Relaxed structures from a DFT study of Ti on Hf's site in a stack of amorphous HfO2 and amorphous SiO2 between TiN(001) electrodes with 1.7 more O per nm²

They can include metastable forms and reference structures, such as a clean host or a free molecule. Learned potentials proposed many of the starting structures, and made any amorphous part.

A periodic cell (Hf34N65O122Si24Ti66), relaxed in r2SCAN:
311
Lattice="10.79 0 0 0 10.79 0 -0.2897 2.055 31.5144" pbc="T T T"
N 1.403 3.58 0
N 5.513 4.408 0.031
N 0.544 7.713 0.018
N 8.839 9.403 0.043
N 2.223 10.216 0.043
N 6.36 0.283 0.054
N 3.909 1.935 0.062
N 8.033 2.732 0.112
N 9.677 5.269 0.085
Ti 0.979 5.685 0.147
N 7.164 6.87 0.078
N 4.663 8.541 0.067
Ti 4.289 10.618 0.087
Ti 5.939 2.321 0.175
Ti 3.463 4.007 0.154
Ti 5.094 6.483 0.155
Ti 2.622 8.131 0.152
N 8.449 0.678 2.105
Ti 10.524 1.088 2.091
N 1.789 1.506 2.088
Ti 3.837 1.896 2.142
N 5.954 2.33 2.138
Ti 8.083 2.74 2.126
N 10.104 3.167 2.089
Ti 1.349 3.529 2.139
N 3.453 3.993 2.131
N 7.607 4.817 2.114
Ti 9.642 5.24 2.132
N 0.953 5.657 2.117
Ti 3.029 6.069 2.135
N 5.118 6.489 2.132
Ti 7.222 6.914 2.131
N 9.26 7.324 2.1
Ti 0.494 7.766 2.146
N 2.609 8.155 2.126
N 6.785 8.977 2.102
Ti 8.85 9.4 2.116
N 0.128 9.816 2.079
Ti 2.184 10.263 2.12
N 4.288 10.636 2.129
Ti 6.39 0.254 2.153
Ti 5.573 4.416 2.173
Ti 4.718 8.58 2.162
N 10.512 1.096 4.233
Ti 5.948 2.323 4.23
N 1.369 3.578 4.238
Ti 3.442 3.997 4.234
N 9.673 5.242 4.24
Ti 0.968 5.665 4.221
Ti 5.104 6.489 4.229
N 0.544 7.741 4.239
Ti 2.615 8.149 4.242
Ti 6.79 8.985 4.241
N 8.852 9.394 4.228
Ti 8.437 0.679 4.295
Ti 1.796 1.505 4.295
N 3.859 1.92 4.268
N 8.022 2.748 4.255
Ti 10.086 3.159 4.274
N 5.532 4.41 4.252
Ti 7.61 4.819 4.281
N 3.034 6.075 4.261
N 7.194 6.899 4.254
Ti 9.264 7.318 4.276
N 4.707 8.564 4.256
Ti 0.131 9.819 4.252
N 2.204 10.231 4.266
Ti 4.282 10.641 4.255
N 6.367 11.045 4.255
N 3.437 4.002 6.339
Ti 5.526 4.412 6.329
Ti 9.669 5.247 6.331
N 5.117 6.488 6.338
Ti 0.546 7.746 6.337
Ti 4.721 8.563 6.344
Ti 8.863 9.385 6.339
N 8.434 0.674 6.38
Ti 10.512 1.084 6.352
N 1.782 1.511 6.39
Ti 3.858 1.93 6.425
N 5.937 2.327 6.356
Ti 8.003 2.756 6.396
N 10.077 3.164 6.392
Ti 1.344 3.587 6.35
N 7.598 4.821 6.377
N 0.955 5.667 6.361
Ti 3.051 6.081 6.409
Ti 7.179 6.893 6.398
N 9.267 7.315 6.388
N 2.628 8.155 6.357
N 6.789 8.976 6.401
N 0.135 9.813 6.385
Ti 2.203 10.223 6.42
N 4.285 10.634 6.382
Ti 6.364 11.03 6.357
Ti 8.426 0.64 8.449
Ti 5.915 2.336 8.441
Ti 3.419 4.02 8.388
N 5.501 4.41 8.381
N 9.677 5.227 8.418
Ti 5.137 6.5 8.411
Ti 2.627 8.155 8.441
N 4.746 8.574 8.416
N 8.871 9.383 8.419
Ti 4.344 10.567 8.403
N 10.502 1.104 8.469
Ti 1.711 1.554 8.454
N 3.834 1.915 8.547
Ti 10.086 3.195 8.451
N 1.327 3.613 8.467
Ti 7.592 4.769 8.461
Ti 0.898 5.68 8.452
N 3.041 6.08 8.537
N 7.207 6.888 8.548
Ti 9.324 7.313 8.476
N 0.55 7.75 8.457
Ti 0.098 9.784 8.48
N 6.353 11.035 8.483
N 7.998 2.731 8.609
Ti 6.823 9.034 8.554
N 2.232 10.23 8.708
O 8.57 0.689 10.488
O 5.823 2.452 10.484
O 7.574 4.746 10.504
O 5.166 6.452 10.541
O 9.221 7.1 10.541
O 2.857 8.091 10.455
O 0.13 10.053 10.501
O 1.62 1.853 10.604
O 3.095 4.007 10.582
O 0.989 5.772 10.583
O 7.152 8.89 10.599
Hf 3.839 2.088 10.694
O 10.079 2.946 10.683
Hf 3.226 6.121 10.688
Hf 7.165 6.764 10.728
Hf 7.785 2.718 10.922
Hf 2.096 9.846 11.038
Ti 10.58 1.013 11.189
O 3.95 10.83 11.202
Hf 1.001 3.866 11.382
Hf 10.479 7.011 12.03
Hf 7.969 10.115 12
O 1.343 8.189 12.379
O 6.882 1.119 12.452
O 1.315 11.109 12.519
O 10.478 4.992 12.628
O 2.672 5.536 12.635
O 9.527 1.081 12.698
O 3.891 2.139 12.747
O 9.384 8.768 12.749
O 7.999 3.447 12.84
O 7.168 6.648 12.835
O 6.158 9.503 12.93
O 5.129 4.461 13.158
Hf 4.96 11.175 13.165
O 1.42 3.157 13.451
Hf 6.885 4.826 13.81
Hf 2.3 7.186 13.829
O 4.161 7.743 13.875
Hf 3.413 3.93 13.969
Hf 8.08 1.746 14.096
O 10.548 6.945 14.184
Hf 6.136 7.905 14.168
Hf 1.859 1.064 14.304
O 3.383 10.389 14.253
O 8.278 10.419 14.389
Hf -0.096 4.702 14.617
Hf 9.857 8.973 14.749
O 5.984 11.637 14.91
O 9.7 2.914 15.045
O 1.843 5.484 15.031
O 0.239 10.721 15.005
O 3.531 2.11 15.098
O 6.807 3.225 15.174
O 6.097 6.16 15.221
O 1.743 8.387 15.391
O 8.585 5.181 15.483
O 8.028 8.124 15.452
O 4.241 4.269 15.816
O 5.555 9.088 15.774
Hf 3.56 9.212 16.064
O 8.211 1.448 16.241
O 1.285 2.029 16.218
Hf 7.162 10.314 16.246
Hf 5.135 2.293 16.254
O 3.504 7.061 16.528
Hf 10.272 1.113 16.551
O 0.001 5.291 16.737
O 10.339 7.881 16.693
Hf 8.233 3.499 16.778
Hf 1.43 6.807 16.812
Hf 5.028 5.747 16.863
Hf 8.638 6.717 16.887
O 9.213 10.093 16.923
O 3.144 10.871 16.939
O 6.246 3.921 17.511
O 6.098 11.589 17.506
O 9.895 2.776 17.733
O 6.745 6.791 17.694
Hf 2.263 1.58 17.972
O 4.12 2.556 18.101
O 7.016 9.358 18.148
O 0.529 11.067 18.112
O 1.488 8.455 18.193
O 8.697 4.981 18.256
Hf 10.326 9.216 18.398
O 4.164 9.003 18.54
Hf 0.092 4.297 18.591
O 1.632 5.787 18.626
O 4.498 6.235 18.766
O 9.15 7.473 18.983
O 1.517 3.107 19.067
Hf 5.768 7.957 19.064
O 7.543 2.147 19.156
Hf 5.825 3.099 19.309
Hf 7.046 11.012 19.319
Hf 2.542 9.187 19.713
O 9.019 10.35 19.907
O 2.749 11.329 19.865
Hf 2.967 5.748 20.112
Hf 8.437 5.938 20.121
O 5.348 12.028 20.14
O 0.466 9.319 20.381
O 10.177 4.786 20.545
O 7.056 4.333 20.554
O 4.598 4.499 20.628
O 6.331 6.691 20.627
O 6.329 9.403 20.61
O 3.081 7.599 20.706
Si 3.939 11.714 20.89
Si 10.024 10.052 21.174
Si 5.904 5.249 21.282
O 1.74 5.146 21.57
O 4.159 10.268 21.631
O 3.751 2.149 21.925
O 10.575 11.348 21.93
Si 0.315 4.546 21.954
O 8.432 6.239 22.041
Si 5.707 9.832 22.038
O 0.418 2.978 22.296
O 9.303 9.085 22.263
O 6.549 11.142 22.513
O 5.77 5.203 22.872
Si 0.46 1.548 23.005
O 5.658 8.749 23.222
O 10.383 5.186 23.256
O 1.989 11.883 23.33
Si 3.376 1.891 23.512
O 6.587 2.803 23.508
Si 8.945 5.896 23.521
O 0.661 8.495 23.594
Si 9.833 8.665 23.753
Si 6.243 12.049 23.847
O 3.205 9.216 24.024
Si 6.425 4.32 24.083
O 4.639 11.86 24.124
O 7.889 4.966 24.344
O 9.15 7.307 24.278
O 10.512 12.217 24.435
O 3.197 3.188 24.452
Si 4.631 8.577 24.463
Si 1.773 8.901 24.706
O 4.35 7.016 24.779
O 9.553 9.825 24.834
O 7.102 11.483 25.049
O 5.417 4.265 25.354
Si -0.209 10.929 25.445
O 1.254 10.22 25.463
O 1.972 7.665 25.74
Si 3.865 3.921 25.758
O 5.152 9.204 25.862
O 2.984 5.242 26.049
Si 3.307 6.796 26.028
Si 7.167 11.584 26.675
O 10.254 11.363 26.931
O 7.876 2.213 26.965
O 3.764 3.133 27.152
O 7.876 10.21 27.155
O 5.633 11.733 27.19
O 4.012 7.378 27.376
Si 4.923 8.732 27.427
O 8.205 4.812 27.598
O 8.671 7.499 27.621
O 1.699 12.452 27.634
O 10.179 3.018 27.839
Si 8.578 3.27 27.985
Si 0.119 12.372 28.027
Si 7.908 8.885 28.116
O 6.319 8.474 28.153
O 4.162 9.898 28.277
Si 2.83 2.558 28.366
Si 8.527 6.125 28.536
Si 4.997 11.28 28.61
O 3.924 12.397 29.204
O 2.089 3.524 29.403
O 8.077 2.911 29.476
O 9.786 5.641 29.455
O 8.661 9.29 29.481
O -0.091 11.798 29.498
O 7.325 6.501 29.563
O 6.226 11.055 29.588
Ti 8.13 2.762 31.295
Ti 1.593 3.574 31.268
Ti 9.869 5.26 31.28
Ti 8.936 9.347 31.293
Ti -0.153 11.848 31.344
Ti 7.269 6.842 31.371
Ti 6.481 11.056 31.449
N 10.252 3.18 31.507
N 2.746 8.126 31.502

A periodic cell (Hf34N65O122Si24Ti66), relaxed in r2SCAN:
311
Lattice="10.79 0 0 0 10.79 0 -0.2897 2.055 31.5144" pbc="T T T"
N 10.595 1.142 0.016
N 1.46 3.596 0.015
N 5.571 4.422 0.05
N 3.095 6.087 0.01
N 0.598 7.727 0.037
N 6.419 0.295 0.074
N 3.97 1.95 0.078
N 8.091 2.746 0.128
N 9.734 5.278 0.098
N 7.22 6.886 0.097
N 4.72 8.555 0.087
N 8.894 9.414 0.058
N 2.284 10.227 0.061
Ti 4.347 10.631 0.105
Ti 5.996 2.34 0.191
Ti 3.519 4.018 0.173
Ti 1.035 5.698 0.169
Ti 5.151 6.495 0.172
Ti 2.679 8.15 0.173
N 8.511 0.693 2.125
Ti 10.585 1.105 2.081
N 1.846 1.521 2.105
N 10.164 3.181 2.116
N 7.666 4.832 2.131
Ti 9.702 5.258 2.148
N 1.011 5.671 2.141
N 5.176 6.503 2.148
N 9.32 7.337 2.119
N 2.668 8.167 2.144
N 6.844 8.991 2.117
Ti 8.911 9.42 2.142
N 0.185 9.832 2.103
N 4.348 10.651 2.144
Ti 6.452 0.266 2.172
Ti 3.894 1.915 2.161
N 6.014 2.345 2.152
Ti 8.152 2.754 2.152
Ti 1.404 3.542 2.161
N 3.511 4.008 2.153
Ti 5.634 4.433 2.188
Ti 3.088 6.08 2.161
Ti 7.281 6.926 2.154
Ti 0.552 7.773 2.161
Ti 4.78 8.593 2.178
Ti 2.235 10.277 2.152
Ti 1.026 5.681 4.24
Ti 5.164 6.503 4.248
Ti 8.505 0.699 4.315
N 10.575 1.112 4.274
Ti 1.85 1.522 4.303
N 3.919 1.936 4.284
Ti 6.011 2.339 4.253
N 8.087 2.763 4.271
Ti 10.154 3.175 4.314
N 1.431 3.595 4.272
Ti 3.501 4.011 4.262
N 5.592 4.425 4.266
Ti 7.674 4.829 4.298
N 9.736 5.256 4.261
N 3.095 6.09 4.277
N 7.255 6.914 4.267
Ti 9.329 7.332 4.297
N 0.604 7.757 4.259
Ti 2.672 8.164 4.26
N 4.766 8.577 4.269
Ti 6.852 9.002 4.264
N 8.913 9.409 4.252
Ti 0.188 9.832 4.276
N 2.264 10.246 4.282
Ti 4.344 10.658 4.27
N 6.431 11.061 4.266
Ti 5.584 4.434 6.343
N 8.495 0.688 6.399
N 1.852 1.53 6.401
Ti 3.909 1.948 6.436
N 6.001 2.345 6.367
Ti 8.076 2.774 6.396
N 10.146 3.189 6.408
Ti 1.415 3.608 6.391
N 3.5 4.022 6.374
N 7.663 4.839 6.395
Ti 9.74 5.266 6.362
N 1.023 5.685 6.391
Ti 3.109 6.095 6.404
N 5.176 6.503 6.359
Ti 7.246 6.911 6.392
N 9.329 7.331 6.409
Ti 0.608 7.763 6.365
N 2.689 8.171 6.381
Ti 4.778 8.573 6.356
N 6.848 8.988 6.414
Ti 8.918 9.398 6.356
N 0.199 9.822 6.404
Ti 2.269 10.241 6.406
N 4.345 10.649 6.399
Ti 6.421 11.04 6.366
Ti 10.59 1.102 6.466
Ti 6.003 2.355 8.438
Ti 3.48 4.09 8.434
N 5.567 4.429 8.392
N 9.744 5.263 8.444
Ti 5.171 6.511 8.438
N 4.796 8.583 8.434
N 8.93 9.393 8.448
Ti 4.407 10.578 8.426
Ti 8.442 0.639 8.463
Ti 1.832 1.541 8.481
N 3.916 1.946 8.537
Ti 10.144 3.275 8.466
Ti 7.631 4.805 8.469
Ti 1.013 5.745 8.496
Ti 9.372 7.312 8.497
N 0.613 7.761 8.481
Ti 2.704 8.154 8.473
Ti 0.179 9.758 8.493
N 6.414 11.044 8.486
N 10.562 1.108 8.559
N 8.065 2.76 8.62
N 1.397 3.636 8.559
N 3.114 6.109 8.589
N 7.256 6.901 8.561
Ti 6.867 9.024 8.553
N 2.298 10.238 8.645
O 5.942 2.43 10.438
O 8.635 0.691 10.51
O 7.606 4.786 10.536
O 5.243 6.421 10.453
O 2.87 8.123 10.49
Ti 10.585 1.078 10.558
O 1.739 1.664 10.624
O 10.102 3.076 10.607
O 1.138 5.892 10.634
O 9.251 7.096 10.56
O 7.087 8.88 10.596
O 0.284 10.008 10.584
Hf 3.945 2.083 10.678
O 3.191 4.056 10.679
Hf 7.199 6.777 10.826
Hf 7.838 2.805 10.97
Hf 3.38 6.232 11.081
O 4.034 10.821 11.097
Hf 2.175 9.852 11.163
Hf 1.048 3.955 11.305
Hf 10.509 7.047 12.049
Hf 7.822 10.129 11.996
O 7.387 1.325 12.462
O 4.374 2.159 12.625
O 10.6 5.053 12.632
O 1.371 8.151 12.561
O 9.37 8.911 12.609
O 10.337 1.23 12.68
O 4.214 7.248 12.827
O 2.597 5.463 12.856
O 7.062 6.741 12.885
O 6.015 9.682 12.932
O 1.697 3.062 13.027
O 8.198 3.61 12.999
O 5.211 4.539 12.959
O 2.229 10.855 13.005
Hf 4.351 11.037 13.312
Hf 3.557 3.765 13.686
Hf 8.779 1.772 13.86
Hf 6.83 4.814 13.935
Hf 2.501 7.335 13.99
Hf 5.676 7.971 13.968
O 9.989 6.995 14.13
Hf 1.229 1.44 14.16
O 3.74 9.144 14.263
O 8.206 10.472 14.264
Hf 9.662 9.006 14.627
O 3.292 1.789 14.706
O 10.352 2.926 14.745
Hf 10.385 4.981 14.653
O 5.58 11.425 14.92
O 1.401 5.829 15.073
O 5.829 6.245 15.136
O 10.64 10.849 15.066
O 6.412 3.299 15.346
O 7.944 8.315 15.549
O 1.596 8.57 15.485
O 8.37 5.076 15.583
O 3.936 4.104 15.698
O 8.315 1.665 15.892
O 5.461 8.944 15.902
Hf 6.969 10.327 16.046
Hf 4.751 2.049 16.178
O 3.356 7.036 16.242
O 1.292 1.92 16.327
Hf 3.497 9.233 16.356
Hf 10.189 1.204 16.71
Hf 4.84 5.646 16.741
O 10.141 8.177 16.745
O 10.43 5.639 16.824
Hf 1.192 6.997 16.796
Hf 8.507 6.785 16.917
O 3.383 11.136 16.873
Hf 7.787 3.379 16.983
O 6.166 11.755 17.331
O 9.772 2.982 17.535
O 8.819 10.545 17.482
O 6.587 6.781 17.639
O 5.974 4.123 17.695
Hf 2.162 1.598 18.107
O 6.728 9.397 18.061
O 3.985 2.574 18.181
O 0.482 11.063 18.225
O 8.507 4.996 18.336
O 1.396 8.543 18.258
O 1.482 5.822 18.543
O 3.977 9.015 18.514
Hf 10.167 9.309 18.509
Hf -0.106 4.43 18.558
O 4.268 6.309 18.599
O 7.477 2.3 18.896
O 1.304 3.154 19.016
O 8.976 7.517 18.992
Hf 5.632 7.947 18.986
Hf 7.163 11.004 19.112
Hf 5.658 3.102 19.342
Hf 2.417 9.176 19.83
O 2.744 11.304 19.923
Hf 2.842 5.751 20.01
O 5.406 11.931 20.035
Hf 8.268 5.959 20.138
O 8.964 10.386 20.07
O 10.037 4.804 20.541
O 0.367 9.272 20.471
O 6.385 9.37 20.535
O 6.928 4.291 20.629
O 4.466 4.536 20.569
O 6.181 6.656 20.569
O 3.017 7.562 20.713
Si 4.028 11.64 20.862
Si 5.768 5.237 21.285
Si 9.971 10.042 21.309
O 1.634 5.133 21.48
O 4.221 10.198 21.595
O 3.888 2.098 21.888
Si 0.216 4.551 21.913
Si 5.793 9.782 21.977
O -0.203 11.327 22.012
O 8.321 6.316 22.06
O 0.331 2.989 22.298
O 9.252 9.089 22.391
O 6.573 11.116 22.5
O 5.647 5.171 22.875
Si 0.473 1.579 23.035
O 10.312 5.218 23.212
O 5.706 8.717 23.184
O 2.026 11.946 23.267
Si 3.439 1.893 23.477
O 6.563 2.788 23.49
Si 8.881 5.928 23.511
O 0.662 8.473 23.634
Si 6.263 12.022 23.833
Si 9.838 8.647 23.851
O 3.233 9.182 23.976
Si 6.385 4.305 24.06
O 4.659 11.827 24.123
O 7.834 4.974 24.309
O 9.136 7.29 24.343
O 3.255 3.193 24.415
Si 4.672 8.564 24.425
O -0.212 12.23 24.488
Si 1.815 8.893 24.702
O 4.389 7.007 24.766
O 9.61 9.817 24.928
O 7.141 11.494 25.041
O 5.437 4.254 25.372
O 1.333 10.238 25.444
Si -0.137 10.932 25.487
O 2.022 7.674 25.749
Si 3.884 3.916 25.753
O 5.18 9.205 25.827
O 3.009 5.242 26.037
Si 3.354 6.794 26.022
Si 7.218 11.598 26.669
O 7.936 2.222 26.964
O 10.327 11.348 26.976
O 3.782 3.128 27.144
O 7.926 10.227 27.159
O 5.688 11.748 27.193
O 4.07 7.377 27.363
Si 4.973 8.739 27.4
O 8.26 4.822 27.611
O 8.728 7.512 27.631
O 1.748 12.447 27.666
O 10.23 3.021 27.854
Si 8.628 3.277 27.995
O 6.37 8.481 28.124
Si 7.958 8.898 28.118
Si 0.171 12.378 28.062
O 4.216 9.906 28.257
Si 2.878 2.562 28.383
Si 8.579 6.138 28.547
Si 5.05 11.284 28.609
O 3.983 12.404 29.209
O 2.148 3.531 29.423
O 8.127 2.919 29.486
O 9.841 5.654 29.463
O 8.701 9.303 29.49
O -0.043 11.813 29.531
O 7.381 6.519 29.576
O 6.27 11.054 29.598
Ti 8.184 2.777 31.309
Ti 1.658 3.585 31.297
Ti 9.929 5.283 31.287
Ti 8.988 9.364 31.303
Ti 7.332 6.855 31.39
Ti -0.099 11.85 31.376
Ti 6.541 11.068 31.457

A periodic cell (Hf35N65O122Si24Ti65), relaxed in r2SCAN:
311
Lattice="10.79 0 0 0 10.79 0 -0.2897 2.055 31.5144" pbc="T T T"
N 10.606 1.141 0.01
N 1.469 3.592 0.004
N 5.581 4.42 0.037
N 3.105 6.083 -0.003
N 0.61 7.726 0.025
N 6.431 0.294 0.06
N 3.978 1.948 0.066
N 8.103 2.743 0.118
N 9.745 5.277 0.088
N 7.23 6.883 0.085
N 4.73 8.552 0.073
N 8.904 9.414 0.05
N 2.292 10.225 0.05
Ti 4.357 10.63 0.096
Ti 6.007 2.336 0.181
Ti 3.531 4.016 0.162
Ti 1.046 5.696 0.157
Ti 5.162 6.493 0.161
Ti 2.69 8.146 0.161
N 8.52 0.691 2.117
Ti 10.593 1.105 2.084
N 1.857 1.519 2.098
Ti 3.906 1.911 2.148
N 6.024 2.342 2.144
Ti 8.158 2.752 2.136
N 10.174 3.179 2.106
Ti 1.417 3.542 2.144
N 3.522 4.005 2.141
N 7.677 4.828 2.122
Ti 9.714 5.251 2.138
N 1.021 5.668 2.13
Ti 3.096 6.079 2.149
N 5.187 6.501 2.135
Ti 7.293 6.925 2.142
N 9.33 7.335 2.107
Ti 0.562 7.77 2.149
N 2.678 8.166 2.132
N 6.855 8.989 2.107
Ti 8.92 9.416 2.126
N 0.196 9.83 2.093
Ti 2.249 10.275 2.136
N 4.358 10.649 2.134
Ti 6.462 0.265 2.159
Ti 5.643 4.428 2.176
Ti 4.789 8.592 2.166
Ti 6.022 2.338 4.239
Ti 3.512 4.007 4.247
N 9.746 5.255 4.25
Ti 1.039 5.678 4.228
Ti 5.176 6.499 4.234
N 0.616 7.753 4.244
Ti 2.684 8.161 4.247
N 8.923 9.406 4.239
Ti 8.512 0.697 4.313
N 10.585 1.11 4.255
Ti 1.863 1.52 4.306
N 3.931 1.934 4.27
N 8.097 2.761 4.264
Ti 10.163 3.175 4.306
N 1.442 3.592 4.259
N 5.603 4.423 4.255
Ti 7.683 4.827 4.289
N 3.107 6.086 4.264
N 7.265 6.911 4.256
Ti 9.338 7.326 4.286
N 4.778 8.574 4.255
Ti 6.863 8.999 4.25
Ti 0.2 9.828 4.271
N 2.276 10.243 4.268
Ti 4.355 10.657 4.253
N 6.44 11.058 4.255
Ti 5.595 4.434 6.332
Ti 9.748 5.262 6.348
N 5.188 6.5 6.346
Ti 0.623 7.754 6.347
Ti 4.791 8.566 6.339
N 8.507 0.686 6.388
Ti 10.594 1.1 6.415
N 1.86 1.525 6.385
Ti 3.923 1.948 6.425
N 6.012 2.344 6.355
Ti 8.084 2.772 6.401
N 10.156 3.185 6.403
Ti 1.426 3.607 6.385
N 3.512 4.019 6.36
N 7.673 4.837 6.385
N 1.035 5.681 6.376
Ti 3.126 6.09 6.39
Ti 7.254 6.908 6.384
N 9.34 7.327 6.395
N 2.703 8.165 6.364
N 6.859 8.985 6.4
Ti 8.93 9.395 6.352
N 0.209 9.819 6.39
Ti 2.28 10.234 6.397
N 4.359 10.646 6.38
Ti 6.437 11.038 6.353
Ti 8.44 0.636 8.433
Ti 1.861 1.537 8.434
Ti 6.002 2.35 8.424
Ti 10.159 3.289 8.446
Ti 3.488 4.083 8.419
N 5.577 4.428 8.382
N 9.755 5.262 8.441
Ti 5.183 6.505 8.425
Ti 2.725 8.15 8.448
N 4.807 8.579 8.418
N 8.941 9.393 8.44
Ti 0.206 9.726 8.449
Ti 4.421 10.577 8.397
N 3.923 1.94 8.535
N 1.411 3.631 8.547
Ti 7.64 4.806 8.459
Ti 1.025 5.747 8.475
Ti 9.38 7.308 8.479
N 0.629 7.755 8.464
Ti 6.875 9.023 8.532
N 6.421 11.043 8.477
N 10.58 1.1 8.552
N 8.075 2.761 8.63
N 3.128 6.101 8.576
N 7.267 6.904 8.557
N 2.319 10.229 8.638
O 5.933 2.444 10.442
O 7.605 4.8 10.539
O 5.257 6.417 10.451
O 2.916 8.096 10.479
O 8.575 11.466 10.523
O 1.785 1.669 10.627
O 10.119 3.116 10.637
O 1.147 5.929 10.632
O 9.256 7.113 10.558
O 7.075 8.892 10.605
O 0.338 9.898 10.584
Hf 10.591 1.047 10.719
Hf 3.946 2.078 10.675
O 3.196 4.058 10.685
Hf 7.207 6.797 10.811
Hf 7.806 2.833 10.958
Hf 3.404 6.215 11.076
O 4.047 10.817 11.148
Hf 2.231 9.793 11.174
Hf 1.064 4.024 11.325
Hf 10.505 7.093 12.046
Hf 7.764 10.139 12.02
O 7.355 1.347 12.479
O 4.345 2.17 12.636
O 10.589 5.099 12.634
O 1.393 8.159 12.561
O 9.352 8.949 12.62
O 10.274 1.218 12.774
O 2.569 5.447 12.841
O 4.201 7.233 12.843
O 7.045 6.757 12.888
O 8.184 3.64 13.002
O 5.187 4.549 12.969
O 5.984 9.69 12.96
O 2.186 10.87 13.016
O 1.654 3.065 13.054
Hf 4.312 11.052 13.335
Hf 3.536 3.761 13.692
Hf 8.683 1.82 13.918
Hf 6.813 4.841 13.93
Hf 2.487 7.322 13.997
Hf 5.655 7.973 13.979
O 9.995 7.028 14.136
Hf 1.213 1.45 14.215
O 3.716 9.144 14.27
O 8.181 10.492 14.297
Hf 10.366 4.997 14.649
Hf 9.643 9.026 14.644
O 3.272 1.792 14.726
O 10.305 2.941 14.768
O 5.563 11.432 14.937
O 1.391 5.817 15.08
O 5.815 6.25 15.147
O 10.646 10.836 15.12
O 6.436 3.29 15.335
O 1.582 8.56 15.489
O 8.356 5.101 15.585
O 7.926 8.321 15.562
O 3.942 4.099 15.702
O 8.29 1.659 15.943
O 5.434 8.943 15.915
Hf 6.942 10.32 16.066
Hf 4.747 2.054 16.195
O 1.268 1.937 16.35
O 3.34 7.031 16.252
Hf 3.47 9.233 16.367
Hf 10.168 1.2 16.743
Hf 4.827 5.65 16.752
O 10.415 5.642 16.831
Hf 1.175 6.997 16.8
O 10.126 8.181 16.758
Hf 8.492 6.793 16.927
O 3.355 11.137 16.88
Hf 7.783 3.401 16.995
O 6.132 11.735 17.355
O 8.802 10.54 17.508
O 9.76 2.985 17.559
O 6.57 6.776 17.648
O 5.956 4.109 17.688
Hf 2.15 1.602 18.125
O 6.72 9.385 18.074
O 3.972 2.571 18.194
O 8.492 5.004 18.344
O 1.392 8.553 18.256
O 0.467 11.07 18.252
O 3.966 9.017 18.522
Hf 10.157 9.306 18.524
Hf -0.114 4.437 18.569
O 1.468 5.833 18.553
O 4.255 6.305 18.608
O 7.463 2.297 18.897
O 1.302 3.168 19.028
O 8.965 7.52 19.005
Hf 5.616 7.944 18.997
Hf 7.152 10.997 19.124
Hf 5.65 3.097 19.35
Hf 2.407 9.175 19.838
O 2.733 11.303 19.933
Hf 2.83 5.746 20.019
O 5.396 11.931 20.047
O 8.955 10.382 20.086
Hf 8.257 5.963 20.151
O 10.024 4.807 20.548
O 0.357 9.258 20.478
O 6.372 9.369 20.542
O 6.918 4.29 20.633
O 4.456 4.533 20.576
O 6.17 6.655 20.578
O 3.012 7.559 20.716
Si 4.018 11.639 20.872
Si 5.757 5.234 21.293
Si 9.965 10.034 21.32
O 1.621 5.132 21.49
O 4.209 10.196 21.602
O 3.879 2.099 21.895
Si 0.203 4.548 21.921
Si 5.782 9.782 21.985
O -0.19 11.314 22.016
O 8.313 6.316 22.071
O 0.309 2.984 22.296
O 9.247 9.084 22.403
O 6.562 11.117 22.503
O 5.641 5.171 22.882
Si 0.465 1.578 23.04
O 10.305 5.216 23.221
O 5.701 8.714 23.189
O 2.018 11.957 23.278
Si 3.434 1.899 23.486
O 6.555 2.788 23.494
Si 8.875 5.926 23.523
O 0.658 8.467 23.642
Si 6.256 12.023 23.838
Si 9.836 8.643 23.862
O 3.23 9.181 23.979
Si 6.38 4.305 24.068
O 4.651 11.829 24.128
O 7.829 4.971 24.317
O 3.255 3.204 24.416
O 9.131 7.287 24.355
Si 4.668 8.562 24.432
O 10.563 12.228 24.489
Si 1.813 8.893 24.708
O 4.385 7.006 24.772
O 9.608 9.813 24.935
O 7.139 11.491 25.039
O 5.435 4.26 25.379
O 1.33 10.242 25.44
Si -0.141 10.932 25.49
Si 3.882 3.921 25.758
O 2.022 7.679 25.76
O 5.179 9.205 25.83
O 3.005 5.245 26.048
Si 3.353 6.796 26.032
Si 7.22 11.598 26.668
O 7.939 2.223 26.955
O 10.328 11.346 26.979
O 3.786 3.125 27.142
O 7.927 10.227 27.155
O 5.689 11.75 27.188
O 4.073 7.377 27.37
Si 4.976 8.739 27.404
O 8.268 4.823 27.599
O 8.733 7.513 27.622
O 1.754 12.443 27.659
O 10.238 3.022 27.837
Si 8.636 3.279 27.985
O 6.376 8.481 28.123
Si 7.964 8.898 28.115
Si 0.177 12.38 28.058
O 4.221 9.907 28.259
Si 2.881 2.559 28.381
Si 8.588 6.138 28.538
Si 5.056 11.286 28.607
O 3.988 12.404 29.206
O 2.148 3.531 29.414
O 8.138 2.919 29.475
O 9.85 5.653 29.453
O 8.712 9.303 29.482
O -0.039 11.818 29.526
O 7.389 6.516 29.566
O 6.283 11.056 29.588
Ti 8.194 2.775 31.299
Ti 1.663 3.585 31.29
Ti 9.938 5.279 31.279
Ti 9 9.36 31.297
Ti 7.339 6.854 31.38
Ti -0.086 11.851 31.371
Ti 6.549 11.066 31.451
